Relaxed crystal structures

Ta3ReSb12O32 (P1), relaxed in r2SCAN:
{"group": "P1", "cell": {"a": 7.353, "b": 7.355, "c": 11.873, "alpha": 89.78, "beta": 90.03, "gamma": 96.72}, "sites": [["Re", "1a", 0.3081, 0.1939, 0.5023], ["Ta", "1a", 0.9419, 0.0598, 0.0016], ["Ta", "1a", 0.4405, 0.5598, -0.0003], ["Ta", "1a", 0.8082, 0.6904, 0.5002], ["Sb", "1a", 0.1599, 0.384, 0.751], ["Sb", "1a", 0.6582, 0.8838, 0.7526], ["Sb", "1a", 0.6338, 0.4078, 0.2499], ["Sb", "1a", 0.1355, 0.9079, 0.2535], ["Sb", "1a", 0.808, 0.1918, 0.5021], ["Sb", "1a", 0.3105, 0.6938, 0.5035], ["Sb", "1a", 0.443, 0.0612, 0.0028], ["Sb", "1a", 0.942, 0.5604, 0.0034], ["Sb", "1a", 0.0954, 0.3593, 0.255], ["Sb", "1a", 0.5925, 0.8627, 0.251], ["Sb", "1a", 0.6139, 0.3424, 0.7517], ["Sb", "1a", 0.1106, 0.8431, 0.7541], ["O", "1a", 0.9095, 0.303, 0.9543], ["O", "1a", 0.4105, 0.8041, 0.9533], ["O", "1a", 0.5471, 0.1648, 0.4499], ["O", "1a", 0.0537, 0.6655, 0.4541], ["O", "1a", 0.3295, 0.4432, 0.4488], ["O", "1a", 0.8323, 0.947, 0.45], ["O", "1a", 0.6976, 0.5901, 0.9504], ["O", "1a", 0.1982, 0.0903, 0.9507], ["O", "1a", 0.0346, 0.131, 0.16], ["O", "1a", 0.5332, 0.6313, 0.159], ["O", "1a", 0.3819, 0.2866, 0.6593], ["O", "1a", 0.8808, 0.7851, 0.6592], ["O", "1a", 0.2154, 0.6203, 0.661], ["O", "1a", 0.7155, 0.1175, 0.6604], ["O", "1a", 0.8677, 0.467, 0.1611], ["O", "1a", 0.369, 0.966, 0.1612], ["O", "1a", 0.865, 0.2961, 0.348], ["O", "1a", 0.3664, 0.7951, 0.3482], ["O", "1a", 0.5472, 0.1152, 0.8476], ["O", "1a", 0.046, 0.6154, 0.8481], ["O", "1a", 0.3841, 0.4527, 0.8485], ["O", "1a", 0.8833, 0.9534, 0.8497], ["O", "1a", 0.7013, 0.6307, 0.3504], ["O", "1a", 0.2036, 0.1346, 0.3485], ["O", "1a", 0.1883, 0.5173, 0.0551], ["O", "1a", 0.6877, 0.0167, 0.0571], ["O", "1a", 0.7716, 0.4371, 0.5575], ["O", "1a", 0.2765, 0.9446, 0.558], ["O", "1a", 0.0638, 0.2251, 0.5582], ["O", "1a", 0.5599, 0.7251, 0.56], ["O", "1a", 0.4814, 0.3113, 0.0587], ["O", "1a", 0.9807, 0.811, 0.0586]]}

IrTa3Sb12O32 (P1), relaxed in r2SCAN:
{"group": "P1", "cell": {"a": 7.333, "b": 7.34, "c": 11.841, "alpha": 89.91, "beta": 90.26, "gamma": 96.93}, "sites": [["Ir", "1a", 0.3077, 0.1952, 0.5018], ["Ta", "1a", 0.9413, 0.0607, 0.0019], ["Ta", "1a", 0.4407, 0.5577, -0.0011], ["Ta", "1a", 0.8097, 0.6906, 0.5007], ["Sb", "1a", 0.1581, 0.3793, 0.7459], ["Sb", "1a", 0.6562, 0.8812, 0.752], ["Sb", "1a", 0.6327, 0.4064, 0.2518], ["Sb", "1a", 0.1348, 0.9093, 0.2533], ["Sb", "1a", 0.8054, 0.1917, 0.5016], ["Sb", "1a", 0.311, 0.6944, 0.5035], ["Sb", "1a", 0.4424, 0.0591, 0.0024], ["Sb", "1a", 0.9431, 0.5614, 0.0043], ["Sb", "1a", 0.0957, 0.363, 0.2556], ["Sb", "1a", 0.5925, 0.8633, 0.2516], ["Sb", "1a", 0.6157, 0.3416, 0.7522], ["Sb", "1a", 0.1103, 0.8438, 0.7565], ["O", "1a", 0.9077, 0.303, 0.9554], ["O", "1a", 0.4084, 0.802, 0.9518], ["O", "1a", 0.5491, 0.1541, 0.4412], ["O", "1a", 0.0539, 0.6577, 0.4545], ["O", "1a", 0.3445, 0.4444, 0.4488], ["O", "1a", 0.8427, 0.9476, 0.4513], ["O", "1a", 0.6982, 0.5909, 0.9507], ["O", "1a", 0.1972, 0.0886, 0.9497], ["O", "1a", 0.0373, 0.1337, 0.1604], ["O", "1a", 0.5337, 0.6313, 0.1587], ["O", "1a", 0.3814, 0.2836, 0.6584], ["O", "1a", 0.8804, 0.7821, 0.6607], ["O", "1a", 0.2188, 0.6213, 0.661], ["O", "1a", 0.7145, 0.116, 0.6604], ["O", "1a", 0.8687, 0.4679, 0.1624], ["O", "1a", 0.368, 0.9642, 0.1608], ["O", "1a", 0.8646, 0.2968, 0.3474], ["O", "1a", 0.3641, 0.7917, 0.3477], ["O", "1a", 0.5472, 0.1134, 0.8473], ["O", "1a", 0.0465, 0.6173, 0.8495], ["O", "1a", 0.3841, 0.4494, 0.8472], ["O", "1a", 0.8831, 0.9527, 0.85], ["O", "1a", 0.7017, 0.6318, 0.3508], ["O", "1a", 0.2074, 0.1381, 0.3479], ["O", "1a", 0.1886, 0.5158, 0.0574], ["O", "1a", 0.6873, 0.0144, 0.0576], ["O", "1a", 0.7638, 0.437, 0.5576], ["O", "1a", 0.2651, 0.9465, 0.5562], ["O", "1a", 0.0629, 0.2404, 0.5608], ["O", "1a", 0.5611, 0.7337, 0.5595], ["O", "1a", 0.4818, 0.3097, 0.0582], ["O", "1a", 0.9824, 0.8122, 0.0614]]}

Ta3VSb12O32 (P1), relaxed in r2SCAN:
{"group": "P1", "cell": {"a": 7.352, "b": 7.322, "c": 11.816, "alpha": 90.04, "beta": 90.53, "gamma": 96.97}, "sites": [["V", "1a", 0.3234, 0.1854, 0.4905], ["Ta", "1a", 0.9405, 0.0624, 0.0013], ["Ta", "1a", 0.4362, 0.5564, -0.0063], ["Ta", "1a", 0.8095, 0.6911, 0.4997], ["Sb", "1a", 0.1577, 0.3616, 0.7277], ["Sb", "1a", 0.6582, 0.882, 0.7499], ["Sb", "1a", 0.6288, 0.4085, 0.2462], ["Sb", "1a", 0.1322, 0.908, 0.2504], ["Sb", "1a", 0.8201, 0.1951, 0.5058], ["Sb", "1a", 0.3113, 0.6916, 0.5014], ["Sb", "1a", 0.4427, 0.0601, 0.0023], ["Sb", "1a", 0.9436, 0.5637, 0.0038], ["Sb", "1a", 0.0927, 0.3662, 0.2574], ["Sb", "1a", 0.592, 0.8615, 0.2504], ["Sb", "1a", 0.6093, 0.3441, 0.7532], ["Sb", "1a", 0.1106, 0.838, 0.7578], ["O", "1a", 0.904, 0.3036, 0.9578], ["O", "1a", 0.4051, 0.8024, 0.9514], ["O", "1a", 0.5472, 0.1681, 0.4567], ["O", "1a", 0.0533, 0.6648, 0.4522], ["O", "1a", 0.3343, 0.4371, 0.4545], ["O", "1a", 0.8349, 0.95, 0.4511], ["O", "1a", 0.6964, 0.5924, 0.9532], ["O", "1a", 0.1963, 0.0896, 0.9522], ["O", "1a", 0.0362, 0.1344, 0.1627], ["O", "1a", 0.5336, 0.6294, 0.1584], ["O", "1a", 0.3845, 0.2788, 0.6546], ["O", "1a", 0.881, 0.784, 0.6597], ["O", "1a", 0.2161, 0.6181, 0.6582], ["O", "1a", 0.7197, 0.118, 0.6609], ["O", "1a", 0.8696, 0.4692, 0.164], ["O", "1a", 0.3671, 0.9662, 0.1613], ["O", "1a", 0.867, 0.2943, 0.3508], ["O", "1a", 0.3654, 0.788, 0.3453], ["O", "1a", 0.5465, 0.114, 0.8476], ["O", "1a", 0.0418, 0.6187, 0.8508], ["O", "1a", 0.3837, 0.4467, 0.8462], ["O", "1a", 0.8836, 0.9527, 0.8506], ["O", "1a", 0.7007, 0.6312, 0.35], ["O", "1a", 0.2103, 0.1352, 0.354], ["O", "1a", 0.1882, 0.5162, 0.059], ["O", "1a", 0.6865, 0.0124, 0.058], ["O", "1a", 0.7724, 0.4385, 0.5582], ["O", "1a", 0.2754, 0.9529, 0.5462], ["O", "1a", 0.0719, 0.2339, 0.5628], ["O", "1a", 0.5611, 0.7304, 0.5595], ["O", "1a", 0.4841, 0.3112, 0.0601], ["O", "1a", 0.9832, 0.8139, 0.0651]]}

TlTa4Sb11O32 (P1), relaxed in r2SCAN:
{"group": "P1", "cell": {"a": 7.42, "b": 7.401, "c": 11.801, "alpha": 91.13, "beta": 88.78, "gamma": 96.81}, "sites": [["Tl", "1a", 0.1168, 0.3692, 0.7536], ["Ta", "1a", 0.3173, 0.1927, 0.5059], ["Ta", "1a", 0.9439, 0.0482, 0.002], ["Ta", "1a", 0.4375, 0.5604, 0.0025], ["Ta", "1a", 0.8096, 0.6942, 0.5], ["Sb", "1a", 0.6538, 0.901, 0.7534], ["Sb", "1a", 0.6411, 0.4058, 0.2455], ["Sb", "1a", 0.1468, 0.9038, 0.2549], ["Sb", "1a", 0.8135, 0.1958, 0.5076], ["Sb", "1a", 0.3061, 0.6912, 0.5012], ["Sb", "1a", 0.4476, 0.0661, 0.0087], ["Sb", "1a", 0.9398, 0.5517, -0.0035], ["Sb", "1a", 0.0985, 0.35, 0.2565], ["Sb", "1a", 0.6041, 0.8548, 0.2559], ["Sb", "1a", 0.5879, 0.3592, 0.7607], ["Sb", "1a", 0.1113, 0.8392, 0.7425], ["O", "1a", 0.9695, 0.3035, 0.929], ["O", "1a", 0.47, 0.812, 0.9593], ["O", "1a", 0.5557, 0.1678, 0.4582], ["O", "1a", 0.054, 0.6711, 0.4455], ["O", "1a", 0.3245, 0.4426, 0.4496], ["O", "1a", 0.8384, 0.9532, 0.4495], ["O", "1a", 0.6903, 0.5289, 0.9489], ["O", "1a", 0.199, 0.042, 0.9567], ["O", "1a", 0.0427, 0.1231, 0.1598], ["O", "1a", 0.5436, 0.6258, 0.1599], ["O", "1a", 0.374, 0.2743, 0.6623], ["O", "1a", 0.8775, 0.792, 0.6553], ["O", "1a", 0.2107, 0.6281, 0.6558], ["O", "1a", 0.7157, 0.1276, 0.6632], ["O", "1a", 0.8742, 0.449, 0.1529], ["O", "1a", 0.3808, 0.9638, 0.1643], ["O", "1a", 0.8731, 0.2947, 0.3508], ["O", "1a", 0.3707, 0.7947, 0.3465], ["O", "1a", 0.542, 0.1273, 0.8511], ["O", "1a", 0.0259, 0.6245, 0.8406], ["O", "1a", 0.3744, 0.4507, 0.8555], ["O", "1a", 0.8723, 0.9613, 0.85], ["O", "1a", 0.7103, 0.6345, 0.3441], ["O", "1a", 0.199, 0.1307, 0.3541], ["O", "1a", 0.1889, 0.5661, 0.0513], ["O", "1a", 0.7024, 0.0822, 0.0588], ["O", "1a", 0.7759, 0.4459, 0.5522], ["O", "1a", 0.265, 0.9406, 0.5523], ["O", "1a", 0.056, 0.231, 0.5802], ["O", "1a", 0.5574, 0.728, 0.55], ["O", "1a", 0.4358, 0.311, 0.0704], ["O", "1a", 0.9263, 0.8006, 0.0542]]}

Ta3ReSb12O32 (P1), relaxed in r2SCAN:
{"group": "P1", "cell": {"a": 9.756, "b": 5.504, "c": 11.899, "alpha": 89.62, "beta": 90.03, "gamma": 89.82}, "sites": [["Re", "1a", 0.2538, 0.8864, 0.5039], ["Ta", "1a", 0.0006, 0.1189, 0.0036], ["Ta", "1a", 0.5, 0.1178, -0.0011], ["Ta", "1a", 0.7489, 0.8855, 0.5006], ["Sb", "1a", 0.2681, 0.2212, 0.7495], ["Sb", "1a", 0.7737, 0.2348, 0.7493], ["Sb", "1a", 0.5191, 0.7709, 0.2513], ["Sb", "1a", 0.0262, 0.7714, 0.2546], ["Sb", "1a", 0.0036, 0.3801, 0.5029], ["Sb", "1a", 0.4986, 0.3919, 0.503], ["Sb", "1a", 0.2511, 0.6171, 0.003], ["Sb", "1a", 0.7513, 0.6184, 0.0038], ["Sb", "1a", 0.2295, 0.2641, 0.254], ["Sb", "1a", 0.726, 0.2673, 0.2505], ["Sb", "1a", 0.4773, 0.7265, 0.7553], ["Sb", "1a", 0.9768, 0.7447, 0.7586], ["O", "1a", 0.1054, 0.3927, 0.9551], ["O", "1a", 0.6086, 0.3912, 0.9528], ["O", "1a", 0.3541, 0.608, 0.4412], ["O", "1a", 0.8627, 0.6157, 0.4579], ["O", "1a", 0.3884, 0.0984, 0.4539], ["O", "1a", 0.8927, 0.1123, 0.452], ["O", "1a", 0.1405, 0.8889, 0.9498], ["O", "1a", 0.6429, 0.8894, 0.9498], ["O", "1a", 0.0852, 0.097, 0.1587], ["O", "1a", 0.5831, 0.0944, 0.158], ["O", "1a", 0.3339, 0.9046, 0.6598], ["O", "1a", 0.8315, 0.9094, 0.6609], ["O", "1a", 0.4117, 0.4069, 0.6602], ["O", "1a", 0.9248, 0.4074, 0.6619], ["O", "1a", 0.1687, 0.5952, 0.1609], ["O", "1a", 0.6659, 0.5958, 0.161], ["O", "1a", 0.0827, 0.431, 0.3482], ["O", "1a", 0.5783, 0.4268, 0.3464], ["O", "1a", 0.3293, 0.5714, 0.8486], ["O", "1a", 0.8345, 0.5717, 0.8497], ["O", "1a", 0.4191, 0.0686, 0.8477], ["O", "1a", 0.9165, 0.0709, 0.8502], ["O", "1a", 0.1722, 0.9326, 0.3473], ["O", "1a", 0.6667, 0.9262, 0.35], ["O", "1a", 0.3536, 0.3288, 0.0554], ["O", "1a", 0.8519, 0.3296, 0.0581], ["O", "1a", 0.1149, 0.6855, 0.5496], ["O", "1a", 0.604, 0.673, 0.5572], ["O", "1a", 0.1526, 0.1751, 0.5642], ["O", "1a", 0.6412, 0.1712, 0.5567], ["O", "1a", 0.395, 0.831, 0.0581], ["O", "1a", 0.894, 0.8322, 0.0595]]}

Ta4VSb11O32 (P1), relaxed in r2SCAN:
{"group": "P1", "cell": {"a": 7.363, "b": 7.378, "c": 11.816, "alpha": 89.66, "beta": 89.87, "gamma": 96.83}, "sites": [["V", "1a", 0.8293, 0.1753, 0.4964], ["Ta", "1a", 0.3252, 0.1899, 0.4973], ["Ta", "1a", 0.942, 0.0601, 0], ["Ta", "1a", 0.442, 0.5587, -0.0013], ["Ta", "1a", 0.8026, 0.6682, 0.5063], ["Sb", "1a", 0.1615, 0.3879, 0.755], ["Sb", "1a", 0.6558, 0.8862, 0.7508], ["Sb", "1a", 0.6335, 0.4076, 0.253], ["Sb", "1a", 0.1338, 0.908, 0.25], ["Sb", "1a", 0.3068, 0.6942, 0.5029], ["Sb", "1a", 0.4449, 0.0622, 0.0009], ["Sb", "1a", 0.9443, 0.5611, 0.0052], ["Sb", "1a", 0.0919, 0.3589, 0.2563], ["Sb", "1a", 0.591, 0.8606, 0.2509], ["Sb", "1a", 0.6254, 0.3331, 0.7381], ["Sb", "1a", 0.1095, 0.8432, 0.7521], ["O", "1a", 0.9145, 0.3044, 0.9549], ["O", "1a", 0.4131, 0.804, 0.9546], ["O", "1a", 0.5594, 0.1682, 0.4554], ["O", "1a", 0.0491, 0.6691, 0.4547], ["O", "1a", 0.3256, 0.4472, 0.4519], ["O", "1a", 0.8289, 0.9571, 0.4585], ["O", "1a", 0.6998, 0.5902, 0.954], ["O", "1a", 0.1989, 0.0889, 0.95], ["O", "1a", 0.0332, 0.131, 0.1602], ["O", "1a", 0.5333, 0.6283, 0.162], ["O", "1a", 0.3807, 0.2844, 0.6572], ["O", "1a", 0.8788, 0.7807, 0.6594], ["O", "1a", 0.2156, 0.6201, 0.6615], ["O", "1a", 0.7168, 0.1146, 0.6556], ["O", "1a", 0.8682, 0.4652, 0.1639], ["O", "1a", 0.3694, 0.9652, 0.1604], ["O", "1a", 0.867, 0.2904, 0.3553], ["O", "1a", 0.3645, 0.7964, 0.3479], ["O", "1a", 0.5484, 0.114, 0.845], ["O", "1a", 0.0462, 0.6149, 0.8482], ["O", "1a", 0.3792, 0.4552, 0.851], ["O", "1a", 0.8827, 0.9532, 0.849], ["O", "1a", 0.7023, 0.6304, 0.3522], ["O", "1a", 0.2062, 0.1326, 0.3479], ["O", "1a", 0.1891, 0.52, 0.0592], ["O", "1a", 0.6888, 0.0182, 0.0567], ["O", "1a", 0.7657, 0.4298, 0.5594], ["O", "1a", 0.2671, 0.9405, 0.5569], ["O", "1a", 0.0433, 0.2228, 0.5498], ["O", "1a", 0.5581, 0.7284, 0.5577], ["O", "1a", 0.4806, 0.3103, 0.0599], ["O", "1a", 0.9819, 0.812, 0.0603]]}

Ta4ReSb11O32 (P1), no spin, relaxed in r2SCAN:
{"group": "P1", "cell": {"a": 7.37, "b": 7.387, "c": 11.868, "alpha": 90.31, "beta": 90.17, "gamma": 96.54}, "sites": [["Re", "1a", 0.8179, 0.1882, 0.5008], ["Ta", "1a", 0.3138, 0.1905, 0.4962], ["Ta", "1a", 0.9387, 0.0603, 0], ["Ta", "1a", 0.4391, 0.557, -0.0036], ["Ta", "1a", 0.8074, 0.6731, 0.5047], ["Sb", "1a", 0.159, 0.3704, 0.737], ["Sb", "1a", 0.659, 0.8896, 0.7483], ["Sb", "1a", 0.637, 0.41, 0.251], ["Sb", "1a", 0.129, 0.9077, 0.2471], ["Sb", "1a", 0.3109, 0.694, 0.5005], ["Sb", "1a", 0.4413, 0.0601, 0.0025], ["Sb", "1a", 0.9435, 0.5617, 0.0037], ["Sb", "1a", 0.0963, 0.3622, 0.2538], ["Sb", "1a", 0.5866, 0.8624, 0.2479], ["Sb", "1a", 0.6134, 0.3403, 0.7564], ["Sb", "1a", 0.1099, 0.834, 0.7564], ["O", "1a", 0.9074, 0.302, 0.9575], ["O", "1a", 0.411, 0.8026, 0.9532], ["O", "1a", 0.5597, 0.173, 0.4581], ["O", "1a", 0.0514, 0.6687, 0.4531], ["O", "1a", 0.3422, 0.4508, 0.4481], ["O", "1a", 0.8376, 0.9602, 0.4665], ["O", "1a", 0.6976, 0.5864, 0.953], ["O", "1a", 0.195, 0.0848, 0.952], ["O", "1a", 0.0315, 0.131, 0.1601], ["O", "1a", 0.5353, 0.631, 0.1591], ["O", "1a", 0.3871, 0.2835, 0.6587], ["O", "1a", 0.8802, 0.7792, 0.6593], ["O", "1a", 0.2164, 0.6155, 0.6584], ["O", "1a", 0.7273, 0.1218, 0.6646], ["O", "1a", 0.8714, 0.4687, 0.1631], ["O", "1a", 0.3661, 0.9655, 0.1603], ["O", "1a", 0.87, 0.2972, 0.3513], ["O", "1a", 0.3639, 0.7958, 0.3456], ["O", "1a", 0.5458, 0.115, 0.8488], ["O", "1a", 0.0416, 0.6147, 0.8492], ["O", "1a", 0.3862, 0.45, 0.8474], ["O", "1a", 0.8815, 0.9491, 0.8508], ["O", "1a", 0.7069, 0.6329, 0.3526], ["O", "1a", 0.201, 0.1324, 0.3474], ["O", "1a", 0.1887, 0.5194, 0.0559], ["O", "1a", 0.6853, 0.0157, 0.0586], ["O", "1a", 0.78, 0.4307, 0.5565], ["O", "1a", 0.271, 0.9402, 0.5524], ["O", "1a", 0.0737, 0.2464, 0.5628], ["O", "1a", 0.5637, 0.7312, 0.556], ["O", "1a", 0.4779, 0.3101, 0.0586], ["O", "1a", 0.9797, 0.8121, 0.0621]]}

Ta3VSb12O32 (P1), relaxed in r2SCAN:
{"group": "P1", "cell": {"a": 9.732, "b": 5.498, "c": 11.807, "alpha": 89.63, "beta": 90.39, "gamma": 90.28}, "sites": [["V", "1a", 0.2527, 0.8651, 0.4927], ["Ta", "1a", -0.0009, 0.12, 0.0035], ["Ta", "1a", 0.4974, 0.1204, -0.0076], ["Ta", "1a", 0.7512, 0.8771, 0.4989], ["Sb", "1a", 0.2578, 0.2029, 0.7304], ["Sb", "1a", 0.7716, 0.2245, 0.7485], ["Sb", "1a", 0.516, 0.7847, 0.2449], ["Sb", "1a", 0.0225, 0.7679, 0.2533], ["Sb", "1a", 0.0082, 0.3806, 0.505], ["Sb", "1a", 0.4999, 0.3724, 0.5032], ["Sb", "1a", 0.2527, 0.617, 0.0025], ["Sb", "1a", 0.7508, 0.6192, 0.0036], ["Sb", "1a", 0.2311, 0.2664, 0.255], ["Sb", "1a", 0.7238, 0.2741, 0.2531], ["Sb", "1a", 0.4711, 0.7273, 0.7539], ["Sb", "1a", 0.9787, 0.7359, 0.7575], ["O", "1a", 0.1017, 0.3978, 0.9589], ["O", "1a", 0.6054, 0.3961, 0.9505], ["O", "1a", 0.3535, 0.6248, 0.4549], ["O", "1a", 0.8646, 0.6097, 0.4558], ["O", "1a", 0.3821, 0.1077, 0.4514], ["O", "1a", 0.8943, 0.1114, 0.4541], ["O", "1a", 0.1414, 0.8931, 0.9559], ["O", "1a", 0.6438, 0.8933, 0.9495], ["O", "1a", 0.083, 0.095, 0.1641], ["O", "1a", 0.5827, 0.097, 0.1574], ["O", "1a", 0.3312, 0.8975, 0.6529], ["O", "1a", 0.8323, 0.902, 0.6614], ["O", "1a", 0.4109, 0.398, 0.657], ["O", "1a", 0.9245, 0.4033, 0.6632], ["O", "1a", 0.1728, 0.598, 0.165], ["O", "1a", 0.6618, 0.5983, 0.1604], ["O", "1a", 0.0851, 0.4266, 0.3495], ["O", "1a", 0.5713, 0.4211, 0.347], ["O", "1a", 0.3252, 0.5757, 0.8479], ["O", "1a", 0.8337, 0.5693, 0.8501], ["O", "1a", 0.416, 0.0647, 0.8451], ["O", "1a", 0.9163, 0.0673, 0.8517], ["O", "1a", 0.1689, 0.9278, 0.3565], ["O", "1a", 0.6687, 0.9261, 0.3484], ["O", "1a", 0.3522, 0.3261, 0.057], ["O", "1a", 0.8487, 0.3274, 0.0599], ["O", "1a", 0.1147, 0.6822, 0.5518], ["O", "1a", 0.6051, 0.6582, 0.553], ["O", "1a", 0.153, 0.17, 0.5634], ["O", "1a", 0.6432, 0.1581, 0.5603], ["O", "1a", 0.399, 0.8285, 0.0609], ["O", "1a", 0.8947, 0.8293, 0.0643]]}

TlTa4Sb11O32 (P1), relaxed in r2SCAN:
{"group": "P1", "cell": {"a": 9.827, "b": 5.543, "c": 11.804, "alpha": 88.56, "beta": 90.1, "gamma": 89.79}, "sites": [["Ta", "1a", 0.2527, 0.8651, 0.4927], ["Ta", "1a", 0.0118, 0.0994, -0.002], ["Ta", "1a", 0.5095, 0.1026, -0.0068], ["Ta", "1a", 0.7532, 0.8705, 0.4976], ["Sb", "1a", 0.2783, 0.2473, 0.7438], ["Sb", "1a", 0.7841, 0.2458, 0.7401], ["Sb", "1a", 0.5339, 0.7339, 0.2421], ["Sb", "1a", 0.0334, 0.7351, 0.2455], ["Sb", "1a", 0.0032, 0.3727, 0.4915], ["Sb", "1a", 0.5051, 0.3736, 0.4911], ["Sb", "1a", 0.257, 0.5994, -0.0043], ["Sb", "1a", 0.7579, 0.6043, -0.0076], ["Tl", "1a", 0.2543, 0.2414, 0.2459], ["Sb", "1a", 0.7391, 0.2261, 0.2463], ["Sb", "1a", 0.4821, 0.7489, 0.7418], ["Sb", "1a", 0.9862, 0.7588, 0.7495], ["O", "1a", 0.1387, 0.344, 0.9389], ["O", "1a", 0.6216, 0.3681, 0.9415], ["O", "1a", 0.4054, 0.6659, 0.4414], ["O", "1a", 0.8979, 0.6649, 0.4475], ["O", "1a", 0.3646, 0.1695, 0.4166], ["O", "1a", 0.8563, 0.1626, 0.4426], ["O", "1a", 0.1325, 0.8423, 0.9308], ["O", "1a", 0.638, 0.8646, 0.9377], ["O", "1a", 0.0971, 0.0576, 0.142], ["O", "1a", 0.5935, 0.0679, 0.1474], ["O", "1a", 0.341, 0.9234, 0.6446], ["O", "1a", 0.8358, 0.9158, 0.6501], ["O", "1a", 0.4206, 0.4187, 0.6467], ["O", "1a", 0.9294, 0.4096, 0.6488], ["O", "1a", 0.1754, 0.5769, 0.1502], ["O", "1a", 0.6788, 0.5698, 0.1494], ["O", "1a", 0.0778, 0.4067, 0.3366], ["O", "1a", 0.5939, 0.4021, 0.3357], ["O", "1a", 0.3443, 0.5652, 0.8389], ["O", "1a", 0.8416, 0.5744, 0.8363], ["O", "1a", 0.4209, 0.0735, 0.8389], ["O", "1a", 0.9268, 0.0718, 0.8355], ["O", "1a", 0.1809, 0.8846, 0.3377], ["O", "1a", 0.6745, 0.9002, 0.3387], ["O", "1a", 0.3746, 0.3301, 0.0649], ["O", "1a", 0.8764, 0.335, 0.0405], ["O", "1a", 0.148, 0.6021, 0.5418], ["O", "1a", 0.6454, 0.5976, 0.5468], ["O", "1a", 0.1209, 0.1077, 0.5425], ["O", "1a", 0.607, 0.097, 0.5477], ["O", "1a", 0.3899, 0.8337, 0.0442], ["O", "1a", 0.8883, 0.8361, 0.0447]]}

BiTa3Sb12O32 (P1), relaxed in r2SCAN:
{"group": "P1", "cell": {"a": 9.822, "b": 5.52, "c": 11.916, "alpha": 90.28, "beta": 89.68, "gamma": 89.92}, "sites": [["Bi", "1a", 0.2505, 0.8729, 0.5014], ["Ta", "1a", 0.0003, 0.1192, -0.001], ["Ta", "1a", 0.4998, 0.1171, 0.0038], ["Ta", "1a", 0.7484, 0.8777, 0.5015], ["Sb", "1a", 0.274, 0.227, 0.7556], ["Sb", "1a", 0.7699, 0.221, 0.7541], ["Sb", "1a", 0.5237, 0.7717, 0.2554], ["Sb", "1a", 0.0169, 0.7787, 0.2459], ["Sb", "1a", -0.0018, 0.376, 0.5026], ["Sb", "1a", 0.5023, 0.3776, 0.5032], ["Sb", "1a", 0.251, 0.6188, 0.0044], ["Sb", "1a", 0.7517, 0.6165, 0.0041], ["Sb", "1a", 0.2235, 0.27, 0.2544], ["Sb", "1a", 0.728, 0.2693, 0.2509], ["Sb", "1a", 0.4799, 0.7279, 0.7565], ["Sb", "1a", 0.9741, 0.7222, 0.7514], ["O", "1a", 0.109, 0.3895, 0.954], ["O", "1a", 0.6093, 0.3864, 0.9574], ["O", "1a", 0.353, 0.5768, 0.4396], ["O", "1a", 0.8517, 0.5987, 0.458], ["O", "1a", 0.4047, 0.0977, 0.4412], ["O", "1a", 0.8957, 0.0974, 0.4534], ["O", "1a", 0.1422, 0.8888, 0.9516], ["O", "1a", 0.641, 0.8849, 0.9532], ["O", "1a", 0.0786, 0.0993, 0.1591], ["O", "1a", 0.5827, 0.0963, 0.1612], ["O", "1a", 0.3364, 0.9047, 0.6666], ["O", "1a", 0.8285, 0.8962, 0.6612], ["O", "1a", 0.415, 0.4041, 0.6601], ["O", "1a", 0.9157, 0.3948, 0.6628], ["O", "1a", 0.1627, 0.598, 0.1596], ["O", "1a", 0.6698, 0.5966, 0.163], ["O", "1a", 0.0788, 0.4338, 0.3505], ["O", "1a", 0.5841, 0.4298, 0.3488], ["O", "1a", 0.3332, 0.5691, 0.8501], ["O", "1a", 0.8281, 0.5652, 0.8487], ["O", "1a", 0.4217, 0.0697, 0.8509], ["O", "1a", 0.9161, 0.0697, 0.8508], ["O", "1a", 0.1647, 0.936, 0.3418], ["O", "1a", 0.6712, 0.9274, 0.3502], ["O", "1a", 0.3539, 0.3332, 0.0556], ["O", "1a", 0.8547, 0.3324, 0.0574], ["O", "1a", 0.0932, 0.6623, 0.5667], ["O", "1a", 0.5956, 0.675, 0.5541], ["O", "1a", 0.1478, 0.1779, 0.564], ["O", "1a", 0.6475, 0.1711, 0.5596], ["O", "1a", 0.3921, 0.8347, 0.0603], ["O", "1a", 0.8947, 0.8324, 0.059]]}
